Relaxed point defects in Gd2Ge2O7 (Fd-3m)

Each is one defect in a periodic cell, named by the atoms that it adds and removes. Nearby atoms may have rearranged, and its site needn't be the most stable one. Unless it was free, the lattice is the bulk crystal's, which may come from another functional.

One O vacancy (Gd16Ge16O55), relaxed in HSE06:
87
Lattice="0 9.9935 0 9.9935 0 0 9.9935 9.9935 -9.9935" pbc="T T T"
Gd 17.479 12.487 -9.989
Gd 10.011 14.969 -9.988
Ge 14.986 14.978 -9.982
Ge 12.493 12.4 -9.901
O 18.715 18.737 -9.261
O 13.767 13.699 -9.187
O 11.205 9.224 -8.779
O 16.252 18.222 -8.754
O 9.226 11.243 -8.744
O 16.179 11.243 -8.744
O 11.205 13.261 -8.71
O 16.252 14.257 -8.734
O 11.245 16.24 -8.744
O 14.237 16.24 -8.744
O 18.246 16.24 -8.744
O 13.767 8.786 -8.302
O 8.722 13.742 -8.228
Ge 12.493 10.086 -7.587
Gd 10.011 7.516 -7.501
Ge 14.986 7.507 -7.507
Gd 17.479 9.998 -7.5
Ge 9.965 12.507 -7.48
Ge 7.504 15.016 -7.489
Gd 12.487 14.983 -7.496
Gd 15.095 12.566 -7.421
O 11.205 11.277 -6.726
O 16.235 16.251 -6.75
O 13.739 6.767 -6.257
O 8.74 8.755 -6.257
O 11.765 8.783 -6.285
O 15.73 8.76 -6.262
O 13.767 10.8 -6.288
O 8.722 11.759 -6.245
O 6.749 13.758 -6.229
O 10.728 13.761 -6.226
O 13.741 13.757 -6.23
O 8.743 15.749 -6.239
O 11.243 6.264 -5.747
O 6.259 11.253 -5.73
Gd 4.972 5.021 -4.973
Ge 9.998 5.004 -4.989
Gd 7.5 7.501 -5.002
Ge 12.488 7.521 -5.022
Gd 10.011 9.999 -5.018
Ge 14.986 10.005 -5.009
Ge 7.504 12.498 -4.971
Gd 12.487 12.491 -5.004
O 13.739 8.755 -4.269
O 8.743 13.748 -4.238
O 11.243 8.245 -3.765
O 6.241 9.248 -3.759
O 11.243 4.247 -3.73
O 6.261 6.246 -3.748
O 9.252 6.246 -3.748
O 13.239 6.246 -3.748
O 4.243 11.243 -3.748
O 8.253 11.243 -3.748
O 11.245 11.243 -3.748
O 6.241 13.238 -3.736
O 8.743 8.738 -3.257
O 3.745 3.737 -3.227
Ge 4.992 2.487 -2.486
Gd 10.011 2.493 -2.478
Ge 2.494 4.971 -2.473
Gd 7.5 4.991 -2.493
Gd 4.972 7.471 -2.522
Ge 9.998 7.488 -2.506
Gd 2.493 9.994 -2.491
Ge 7.504 9.987 -2.524
O 6.259 11.233 -1.765
O 11.243 6.228 -1.748
O 8.743 6.737 -1.256
O 3.748 8.728 -1.265
O 6.749 8.727 -1.266
O 10.728 8.724 -1.269
O 8.722 10.727 -1.25
O 3.773 1.692 -1.207
O 1.771 3.709 -1.21
O 5.737 3.732 -1.233
O 8.74 3.736 -1.238
O 3.745 5.725 -1.238
O 1.211 1.215 -0.769
O 6.241 6.235 -0.746
Gd 5.101 9.92 -0.074
Gd 2.493 7.502 0.001
Ge 7.504 7.469 -0.006
Ge 9.965 9.978 -0.016
